Relaxed structures from a DFT study of BH3 adsorbed on Mo(110) precovered with 2.9 (CH3)3CN per nm²

They can include metastable forms and reference structures, such as a clean host or a free molecule. Learned potentials proposed many of the starting structures, and made any amorphous part.

A slab (BC20H48Mo100N5), relaxed in rev-vdW-DF2 with the first 50 atoms held:
174
Lattice="13.6343 0 0 -4.5448 12.8545 0 0 0 25" pbc="T T F"
Mo 0 0 6
Mo 2.727 0 6
Mo 5.454 0 6
Mo 8.181 0 6
Mo 10.907 0 6
Mo -0.909 2.571 6
Mo 1.818 2.571 6
Mo 4.545 2.571 6
Mo 7.272 2.571 6
Mo 9.998 2.571 6
Mo -1.818 5.142 6
Mo 0.909 5.142 6
Mo 3.636 5.142 6
Mo 6.363 5.142 6
Mo 9.089 5.142 6
Mo -2.727 7.713 6
Mo 0 7.713 6
Mo 2.727 7.713 6
Mo 5.454 7.713 6
Mo 8.181 7.713 6
Mo -3.636 10.284 6
Mo -0.909 10.284 6
Mo 1.818 10.284 6
Mo 4.545 10.284 6
Mo 7.272 10.284 6
Mo 0.909 1.286 8.226
Mo 3.636 1.286 8.226
Mo 6.363 1.286 8.226
Mo 9.089 1.286 8.226
Mo 11.816 1.286 8.226
Mo 0 3.856 8.226
Mo 2.727 3.856 8.226
Mo 5.454 3.856 8.226
Mo 8.181 3.856 8.226
Mo 10.907 3.856 8.226
Mo -0.909 6.427 8.226
Mo 1.818 6.427 8.226
Mo 4.545 6.427 8.226
Mo 7.272 6.427 8.226
Mo 9.999 6.427 8.226
Mo -1.818 8.998 8.226
Mo 0.909 8.998 8.226
Mo 3.636 8.998 8.226
Mo 6.363 8.998 8.226
Mo 9.089 8.998 8.226
Mo -2.727 11.569 8.226
Mo 0 11.569 8.226
Mo 2.727 11.569 8.226
Mo 5.454 11.569 8.226
Mo 8.181 11.569 8.226
Mo 0.024 0.001 10.443
Mo 1.824 2.547 10.441
Mo 4.552 2.605 10.426
Mo -1.811 5.148 10.449
Mo 9.088 5.127 10.449
Mo -0.011 7.713 10.448
Mo 5.465 7.703 10.388
Mo 9.984 10.27 10.444
Mo 3.646 12.844 10.404
Mo 5.455 0.001 10.489
Mo -0.906 2.578 10.473
Mo 7.271 2.561 10.459
Mo 9.995 2.573 10.479
Mo 0.925 5.128 10.459
Mo 3.626 5.139 10.461
Mo 6.362 5.16 10.451
Mo -2.726 7.713 10.479
Mo 2.728 7.711 10.469
Mo 8.175 7.691 10.473
Mo -0.907 10.308 10.474
Mo 1.794 10.294 10.46
Mo 4.549 10.278 10.47
Mo 7.279 10.285 10.471
Mo 6.373 12.845 10.481
Mo -1.806 12.85 10.465
Mo 3.694 8.965 12.548
Mo 11.903 1.217 12.588
Mo 0.895 1.294 12.618
Mo 6.359 1.294 12.563
Mo 9.109 1.277 12.629
Mo 3.648 1.356 12.62
Mo -0.018 3.844 12.575
Mo 5.512 3.822 12.577
Mo 8.143 3.897 12.631
Mo -0.852 6.365 12.61
Mo 1.8 6.444 12.638
Mo 4.569 6.444 12.631
Mo 7.288 6.431 12.598
Mo 0.938 8.996 12.618
Mo 6.331 8.954 12.645
Mo 9.076 9.019 12.587
Mo 2.755 11.593 12.605
Mo 5.445 11.594 12.641
Mo 10.879 3.818 12.689
Mo 2.754 3.862 12.659
Mo 10.023 6.423 12.659
Mo -1.85 8.971 12.651
Mo -2.774 11.523 12.656
Mo 8.177 11.564 12.695
Mo -0.078 11.614 12.778
N 3.214 5.503 13.936
N -2.152 7.306 13.942
N 6.808 10.524 13.948
N -1.605 12.733 13.934
N 9.42 2.895 13.954
B 1.48 10.575 14.184
H 1.382 9.393 14.606
H 0.462 11.249 14.581
H 2.526 11.151 14.6
H 1.483 1.834 15.022
H 0.63 0.289 15.345
H 8.47 0.693 15.27
C 2.796 0.13 15.41
H 4.087 1.895 15.368
H 7.227 1.966 15.372
C 9.268 2.737 15.434
H 5 4.103 15.397
C 3.334 5.512 15.426
C -2.087 7.298 15.434
C 6.735 10.438 15.444
H 11.271 5.138 15.498
H 5.501 5.814 15.476
H 3.745 7.654 15.506
H 5.916 8.421 15.48
H -1.177 9.268 15.455
H 4.555 10.494 15.533
C 1.493 0.907 15.631
H 10.947 1.367 15.585
H 7.759 4.287 15.643
H -0.676 5.657 15.594
H 9.39 7.046 15.643
H -0.019 7.93 15.595
H 7.691 8.476 15.558
H 9.946 8.739 15.637
H 5.337 12.099 15.554
C 8.219 1.656 15.745
H 2.545 3.508 15.698
H 1.3 4.78 15.698
H 2.026 7.235 15.688
H 8.863 10.813 15.7
H -2.581 11.005 15.744
H 4.932 0.384 15.782
H 11.398 3.068 15.827
H 9.417 4.89 15.817
C 4.752 5.088 15.834
H 7.842 12.274 15.772
C 3.994 0.944 15.919
C -1.699 5.901 15.923
C -1.013 8.279 15.903
C 6.774 8.976 15.898
C 5.417 11.062 15.913
C 10.618 2.32 16.034
C 8.757 4.048 16.047
C 2.32 4.533 16.026
C 3.049 6.925 15.952
C 10.187 7.722 15.992
C 7.902 11.212 16.058
H -0.859 11.157 16.192
C -1.828 11.673 16.19
H 1.37 1.209 16.684
H 8.146 1.494 16.833
H 4.835 5.007 16.93
H 3.874 1.172 16.991
H -1.741 5.844 17.023
H 3.155 6.958 17.048
H -1.028 8.381 17.001
H 6.724 8.914 16.997
H 5.369 11.076 17.015
H 10.54 2.183 17.124
H 8.676 3.951 17.142
H 2.358 4.559 17.127
H 10.191 7.729 17.094
H 7.881 11.147 17.158
H -2.112 11.87 17.236

A slab (BC20H48Mo100N5), relaxed in rev-vdW-DF2 with the first 50 atoms held:
174
Lattice="13.6343 0 0 -4.5448 12.8545 0 0 0 25" pbc="T T F"
Mo 0 0 6
Mo 2.727 0 6
Mo 5.454 0 6
Mo 8.181 0 6
Mo 10.907 0 6
Mo -0.909 2.571 6
Mo 1.818 2.571 6
Mo 4.545 2.571 6
Mo 7.272 2.571 6
Mo 9.998 2.571 6
Mo -1.818 5.142 6
Mo 0.909 5.142 6
Mo 3.636 5.142 6
Mo 6.363 5.142 6
Mo 9.089 5.142 6
Mo -2.727 7.713 6
Mo 0 7.713 6
Mo 2.727 7.713 6
Mo 5.454 7.713 6
Mo 8.181 7.713 6
Mo -3.636 10.284 6
Mo -0.909 10.284 6
Mo 1.818 10.284 6
Mo 4.545 10.284 6
Mo 7.272 10.284 6
Mo 0.909 1.286 8.226
Mo 3.636 1.286 8.226
Mo 6.363 1.286 8.226
Mo 9.089 1.286 8.226
Mo 11.816 1.286 8.226
Mo 0 3.856 8.226
Mo 2.727 3.856 8.226
Mo 5.454 3.856 8.226
Mo 8.181 3.856 8.226
Mo 10.907 3.856 8.226
Mo -0.909 6.427 8.226
Mo 1.818 6.427 8.226
Mo 4.545 6.427 8.226
Mo 7.272 6.427 8.226
Mo 9.999 6.427 8.226
Mo -1.818 8.998 8.226
Mo 0.909 8.998 8.226
Mo 3.636 8.998 8.226
Mo 6.363 8.998 8.226
Mo 9.089 8.998 8.226
Mo -2.727 11.569 8.226
Mo 0 11.569 8.226
Mo 2.727 11.569 8.226
Mo 5.454 11.569 8.226
Mo 8.181 11.569 8.226
Mo 2.708 0.021 10.414
Mo 10.931 0.002 10.423
Mo 7.236 2.565 10.438
Mo 12.718 2.559 10.432
Mo 6.36 5.148 10.444
Mo -2.728 7.737 10.44
Mo 2.735 7.713 10.387
Mo 1.824 2.577 10.468
Mo 4.544 2.575 10.484
Mo 9.978 2.582 10.451
Mo 0.909 5.119 10.471
Mo 3.639 5.141 10.488
Mo 9.083 5.147 10.465
Mo 11.81 5.149 10.48
Mo 0.014 7.709 10.451
Mo 5.448 7.707 10.47
Mo 8.177 7.705 10.453
Mo -0.916 10.301 10.46
Mo 1.831 10.278 10.464
Mo 4.557 10.295 10.469
Mo 7.272 10.261 10.467
Mo 9.989 10.286 10.501
Mo -4.543 12.852 10.463
Mo 0.898 12.853 10.462
Mo 3.643 12.853 10.454
Mo 0.919 1.244 12.623
Mo 3.618 1.272 12.645
Mo 6.408 1.258 12.627
Mo 9.063 1.29 12.556
Mo 11.73 1.36 12.599
Mo -0.04 3.883 12.634
Mo 8.152 3.869 12.613
Mo 4.535 6.423 12.595
Mo -0.962 6.482 12.591
Mo 1.863 6.483 12.621
Mo 7.204 6.459 12.602
Mo -1.78 8.961 12.623
Mo 0.926 8.997 12.57
Mo 3.613 8.978 12.633
Mo 6.447 8.967 12.615
Mo 0.004 11.559 12.561
Mo 5.449 11.563 12.635
Mo 8.091 11.616 12.645
Mo 5.431 3.83 12.691
Mo 2.67 3.88 12.676
Mo 10.93 3.859 12.661
Mo 9.971 6.413 12.657
Mo 9.118 9.009 12.703
Mo -2.68 11.55 12.661
Mo 2.704 11.578 12.662
N 5.043 2.147 13.948
N 9.513 4.802 13.945
N 1.277 4.938 13.921
N 4.106 10.559 13.923
N -3.077 9.945 13.963
B 13.044 0.426 14.206
H 0.489 0.964 14.596
H 12.06 1.174 14.55
H 8.318 12.116 14.652
H -0.786 6.222 14.977
H 7.164 5.211 15.194
H 6.227 9.52 15.216
H 8.419 2.766 15.324
H 0.639 7.276 15.283
H 3.031 0.953 15.357
C 4.927 2.026 15.435
H 2.877 2.717 15.411
H -0.565 3.678 15.443
C 9.297 4.774 15.424
C 1.054 5.135 15.388
H -1.986 8.015 15.423
H 4.869 8.371 15.443
C 4.275 10.477 15.405
H 8.186 6.637 15.486
H -0.862 9.394 15.503
C -2.965 9.953 15.46
H -1.669 11.687 15.502
H 5.819 12.022 15.484
H 0.726 12.728 15.481
H 6.755 0.85 15.615
C 0.138 6.343 15.585
H 10.147 2.791 15.709
H 5.079 4.189 15.672
H 2.846 6.336 15.667
H 9.071 8.494 15.69
H 2.525 9.213 15.691
C 5.265 9.354 15.745
H 4.158 12.643 15.663
C 3.453 1.868 15.803
C 8.034 5.58 15.76
H 10.607 6.456 15.815
H 8.533 10.187 15.827
H 2.183 10.956 15.799
H -3.394 12.082 15.77
C 5.697 0.791 15.917
H 1.009 2.998 15.884
C 9.193 3.313 15.889
H 11.403 4.862 15.934
C -1.831 9.007 15.864
C 4.829 11.812 15.927
H 6.588 3.301 15.978
C 0.378 3.889 15.978
H 3.087 4.609 16.008
C -2.605 11.348 15.976
C 5.503 3.27 16.109
C 2.377 5.438 16.102
C 10.481 5.416 16.145
C 9.345 9.489 16.075
C 2.918 10.177 16.054
H -0.188 6.438 16.634
H 7.797 5.532 16.835
H 5.482 9.331 16.825
H 3.315 1.819 16.896
H 5.651 0.716 17.016
H 8.956 3.26 16.964
H 0.146 4.041 17.045
H -1.78 8.904 16.96
H 4.942 11.783 17.022
H -2.441 11.315 17.066
H 5.287 3.263 17.19
H 10.312 5.415 17.234
H 2.196 5.618 17.174
H 9.43 9.425 17.172
H 3.017 10.129 17.15

A slab (BC20H48Mo100N5), relaxed in rev-vdW-DF2 with the first 50 atoms held:
174
Lattice="13.6343 0 0 -4.5448 12.8545 0 0 0 25" pbc="T T F"
Mo 0 0 6
Mo 2.727 0 6
Mo 5.454 0 6
Mo 8.181 0 6
Mo 10.907 0 6
Mo -0.909 2.571 6
Mo 1.818 2.571 6
Mo 4.545 2.571 6
Mo 7.272 2.571 6
Mo 9.998 2.571 6
Mo -1.818 5.142 6
Mo 0.909 5.142 6
Mo 3.636 5.142 6
Mo 6.363 5.142 6
Mo 9.089 5.142 6
Mo -2.727 7.713 6
Mo 0 7.713 6
Mo 2.727 7.713 6
Mo 5.454 7.713 6
Mo 8.181 7.713 6
Mo -3.636 10.284 6
Mo -0.909 10.284 6
Mo 1.818 10.284 6
Mo 4.545 10.284 6
Mo 7.272 10.284 6
Mo 0.909 1.286 8.226
Mo 3.636 1.286 8.226
Mo 6.363 1.286 8.226
Mo 9.089 1.286 8.226
Mo 11.816 1.286 8.226
Mo 0 3.856 8.226
Mo 2.727 3.856 8.226
Mo 5.454 3.856 8.226
Mo 8.181 3.856 8.226
Mo 10.907 3.856 8.226
Mo -0.909 6.427 8.226
Mo 1.818 6.427 8.226
Mo 4.545 6.427 8.226
Mo 7.272 6.427 8.226
Mo 9.999 6.427 8.226
Mo -1.818 8.998 8.226
Mo 0.909 8.998 8.226
Mo 3.636 8.998 8.226
Mo 6.363 8.998 8.226
Mo 9.089 8.998 8.226
Mo -2.727 11.569 8.226
Mo 0 11.569 8.226
Mo 2.727 11.569 8.226
Mo 5.454 11.569 8.226
Mo 8.181 11.569 8.226
Mo 13.622 0.011 10.444
Mo 1.818 2.573 10.449
Mo 4.549 2.562 10.444
Mo 7.264 2.559 10.441
Mo 10.004 2.592 10.447
Mo 12.719 2.56 10.441
Mo 3.629 5.129 10.445
Mo -2.715 7.711 10.391
Mo 2.739 7.723 10.447
Mo 1.811 10.272 10.441
Mo 7.283 10.286 10.398
Mo 0.934 12.849 10.443
Mo 2.734 0.003 10.476
Mo 8.173 0.009 10.475
Mo 10.906 -0.001 10.47
Mo 0.914 5.128 10.484
Mo 6.355 5.13 10.479
Mo 9.083 5.138 10.474
Mo 11.814 5.143 10.476
Mo 0.006 7.708 10.474
Mo 5.457 7.711 10.477
Mo 8.193 7.717 10.473
Mo -3.636 10.282 10.466
Mo -0.907 10.294 10.472
Mo 4.549 10.288 10.479
Mo 0.926 1.242 12.625
Mo 3.644 1.271 12.567
Mo 6.322 1.309 12.624
Mo 9.058 1.284 12.646
Mo 11.736 1.347 12.632
Mo 2.789 3.815 12.621
Mo 0.003 3.873 12.636
Mo 5.478 3.884 12.595
Mo 7.292 6.425 12.617
Mo -0.966 6.504 12.601
Mo 0.999 8.944 12.6
Mo -1.817 8.977 12.637
Mo 6.374 9.016 12.641
Mo 9.087 8.972 12.57
Mo 5.504 11.519 12.567
Mo 8.182 11.536 12.611
Mo -2.749 11.566 12.63
Mo 8.187 3.876 12.655
Mo 10.93 3.866 12.656
Mo 1.828 6.401 12.66
Mo 4.568 6.443 12.659
Mo 10.052 6.462 12.654
Mo 3.609 9.012 12.652
Mo -0.005 11.52 12.655
Mo 2.698 11.557 12.672
N 7.693 0.314 13.933
N 1.437 4.745 13.925
N -1.44 10.595 13.938
N 9.521 4.9 13.956
N 5.019 8.076 13.95
B 13.099 0.323 14.182
H 12.117 1.077 14.543
H 0.549 0.809 14.608
H 8.344 12.005 14.608
C 7.683 0.338 15.428
H 6.748 2.318 15.427
H -0.331 3.343 15.382
C 1.391 4.703 15.418
H 10.702 6.893 15.413
C 5.162 8.183 15.435
H 7.004 9.367 15.386
H 5.518 10.346 15.398
C -1.461 10.529 15.431
H 9.4 1.685 15.469
C 9.591 5.022 15.452
H -0.335 6.027 15.515
H 6.908 6.924 15.477
H 8.941 7.12 15.522
H -3.175 9.179 15.47
H 0.551 9.681 15.486
H 5.608 0.977 15.6
H 10.789 3.196 15.612
H 3.296 3.675 15.641
H 11.728 4.706 15.566
H 7.421 4.83 15.612
H 3.435 5.44 15.569
H 1.22 6.875 15.591
H -0.757 8.476 15.562
H 3.187 9.087 15.628
H -3.606 10.899 15.636
H 1.857 11.437 15.567
H -0.121 12.227 15.637
H 1.231 2.553 15.681
H 5.391 6.025 15.71
H 3.596 11.095 15.708
H -1.844 12.661 15.681
H 5.273 12.828 15.666
C 5.982 9.432 15.8
C 9.073 0.742 15.932
C 6.608 1.332 15.891
C 0.639 3.453 15.892
C 0.69 5.97 15.923
C 9.777 6.488 15.86
H 3.215 7.343 15.919
C -0.451 9.477 15.904
C -2.864 10.136 15.917
H 8.327 3.355 15.996
C 10.811 4.243 15.951
C 2.822 4.62 15.96
C 5.916 6.96 15.954
C 2.807 11.807 15.98
C -1.107 11.907 16.001
C 8.33 4.444 16.094
C 3.774 8.271 16.076
H 6.06 9.533 16.895
H 9.077 0.868 17.027
H 6.628 1.449 16.987
H 0.454 3.503 16.977
H 0.626 5.979 17.024
H 9.859 6.572 16.956
H 6.063 7.013 17.046
H -0.375 9.467 17.003
H -2.871 10.032 17.014
H 10.853 4.252 17.053
H 2.826 4.659 17.061
H 2.725 11.834 17.079
H -1.083 11.879 17.102
H 8.294 4.69 17.168
H 3.858 8.451 17.16

A slab (BC20H48Mo100N5), relaxed in rev-vdW-DF2 with the first 50 atoms held:
174
Lattice="13.6343 0 0 -4.5448 12.8545 0 0 0 25" pbc="T T F"
Mo 0 0 6
Mo 2.727 0 6
Mo 5.454 0 6
Mo 8.181 0 6
Mo 10.907 0 6
Mo -0.909 2.571 6
Mo 1.818 2.571 6
Mo 4.545 2.571 6
Mo 7.272 2.571 6
Mo 9.998 2.571 6
Mo -1.818 5.142 6
Mo 0.909 5.142 6
Mo 3.636 5.142 6
Mo 6.363 5.142 6
Mo 9.089 5.142 6
Mo -2.727 7.713 6
Mo 0 7.713 6
Mo 2.727 7.713 6
Mo 5.454 7.713 6
Mo 8.181 7.713 6
Mo -3.636 10.284 6
Mo -0.909 10.284 6
Mo 1.818 10.284 6
Mo 4.545 10.284 6
Mo 7.272 10.284 6
Mo 0.909 1.286 8.226
Mo 3.636 1.286 8.226
Mo 6.363 1.286 8.226
Mo 9.089 1.286 8.226
Mo 11.816 1.286 8.226
Mo 0 3.856 8.226
Mo 2.727 3.856 8.226
Mo 5.454 3.856 8.226
Mo 8.181 3.856 8.226
Mo 10.907 3.856 8.226
Mo -0.909 6.427 8.226
Mo 1.818 6.427 8.226
Mo 4.545 6.427 8.226
Mo 7.272 6.427 8.226
Mo 9.999 6.427 8.226
Mo -1.818 8.998 8.226
Mo 0.909 8.998 8.226
Mo 3.636 8.998 8.226
Mo 6.363 8.998 8.226
Mo 9.089 8.998 8.226
Mo -2.727 11.569 8.226
Mo 0 11.569 8.226
Mo 2.727 11.569 8.226
Mo 5.454 11.569 8.226
Mo 8.181 11.569 8.226
Mo 2.722 0.03 10.434
Mo 4.529 2.574 10.444
Mo 10.012 2.575 10.437
Mo 3.645 5.146 10.442
Mo 11.814 5.139 10.431
Mo 8.163 7.714 10.383
Mo 1.798 10.291 10.402
Mo 8.196 0.008 10.474
Mo -0.906 2.568 10.458
Mo 1.81 2.577 10.494
Mo 7.267 2.571 10.48
Mo 6.357 5.132 10.467
Mo 0.923 5.16 10.458
Mo 9.074 5.154 10.455
Mo -0.014 7.709 10.492
Mo 2.722 7.724 10.463
Mo 5.456 7.717 10.459
Mo 10.898 7.713 10.486
Mo -3.622 10.288 10.461
Mo -0.913 10.293 10.484
Mo 4.53 10.291 10.465
Mo 7.275 10.274 10.459
Mo 0.915 12.847 10.456
Mo 6.36 12.842 10.456
Mo 9.067 12.84 10.454
Mo 3.686 1.273 12.614
Mo 6.295 1.33 12.582
Mo 9.055 1.28 12.643
Mo 11.877 1.294 12.623
Mo 8.197 3.823 12.65
Mo -0.068 3.915 12.593
Mo 10.823 3.915 12.607
Mo 1.846 6.393 12.637
Mo 4.463 6.451 12.587
Mo 7.267 6.463 12.618
Mo 10.001 6.461 12.572
Mo 0.902 9.025 12.649
Mo 3.622 9.014 12.567
Mo 6.357 8.982 12.594
Mo 9.011 8.967 12.614
Mo 2.708 11.531 12.639
Mo -2.747 11.607 12.631
Mo -0.003 11.551 12.581
Mo 5.486 11.555 12.638
Mo 8.146 11.606 12.619
Mo 0.972 1.276 12.697
Mo 2.729 3.843 12.688
Mo 5.473 3.907 12.676
Mo -0.917 6.486 12.681
Mo -1.908 9.059 12.71
N 6.9 4.873 13.948
N 0.535 7.394 13.945
N -3.432 10.078 13.932
N 4.088 12.476 13.918
N 2.355 2.205 13.979
B 12.181 2.977 14.182
H 12.073 1.781 14.589
H -0.406 3.546 14.583
H 11.159 3.656 14.552
H 8.544 11.859 15.084
H 6.732 0.863 15.344
H 7.755 10.25 15.267
H 4.579 1.719 15.406
C 6.946 5.024 15.436
H 8.757 6.238 15.353
C 0.578 7.429 15.438
C 9.935 10.196 15.406
C 3.991 12.501 15.409
H 3.545 0.289 15.524
H 9.221 1.72 15.513
C 2.46 2.194 15.475
H 3.567 4.076 15.509
H 4.982 5.973 15.487
H 2.469 6.332 15.52
H 6.34 7.126 15.472
H -0.955 8.929 15.5
H 1.873 11.97 15.493
H 0.773 0.798 15.552
H 9.059 4.51 15.631
H -1.348 6.425 15.644
H 2.648 8.099 15.579
H 9.008 8.255 15.631
H 0.691 9.604 15.567
H 3.76 10.339 15.6
C 8.58 10.886 15.624
H -2.635 12.052 15.58
H 10.512 0.509 15.72
H 1.812 4.245 15.738
H 0.046 5.326 15.678
H 5.45 10.897 15.662
H 7.203 2.903 15.794
H 5.505 3.439 15.799
C 2.542 12.785 15.818
C 3.663 1.325 15.869
C 8.382 5.344 15.875
C 6.003 6.154 15.869
C 2.025 7.256 15.92
H -2.864 8.216 15.852
C 0.05 8.776 15.917
H -1.613 10.651 15.911
C 9.463 0.739 15.959
C 2.682 3.621 15.982
C -0.31 6.312 16.002
C 9.864 8.807 16.046
C -2.617 11.063 16.05
C 4.42 11.139 15.972
C 1.17 1.654 16.116
H 0.389 2.424 16.141
C 6.525 3.712 16.097
H 8.414 11.111 16.69
H 6.998 0.047 16.911
H 3.799 1.319 16.963
H 8.42 5.526 16.961
H 5.952 6.221 16.968
H 2.059 7.213 17.021
H -0.016 8.814 17.017
H 9.36 0.821 17.053
H 1.364 1.327 17.15
H 2.823 3.631 17.076
H -0.317 6.339 17.103
H 9.728 8.894 17.136
H -2.804 11.187 17.128
H 4.379 11.15 17.073
H 6.553 3.804 17.195
